Relaxed crystal structures

Y2Fe2Si2B (Cm), relaxed in r2SCAN:
{"group": "Cm", "cell": {"a": 10.472, "b": 4.022, "c": 7.121, "beta": 127.86}, "sites": [["Y", "2a", 0.417, 0, 0.196], ["Y", "2a", 0.5413, 0, 0.7752], ["Fe", "2a", 0.2216, 0, 0.3434], ["Fe", "2a", 0.7695, 0, 0.6349], ["Si", "2a", 0.1596, 0, 0.6026], ["B", "2a", 0.8081, 0, 0.3916], ["Si", "2a", -0.0097, 0, -0.0053]]}

MnFe4SiB2 (C2/m), relaxed in r2SCAN:
{"group": "C2/m", "cell": {"a": 7.86, "b": 7.892, "c": 6.442, "beta": 127.07}, "sites": [["Mn", "4i", 0.3055, 0, 0.2802], ["Fe", "4i", 0.9614, 0, 0.2708], ["Fe", "8j", 0.1377, 0.3314, 0.2761], ["Fe", "4e", 0.25, 0.25, 0], ["Si", "4h", 0, 0.2469, 0.5], ["B", "4i", 0.3832, 0, 0.0018], ["B", "4g", 0, 0.1181, 0]]}
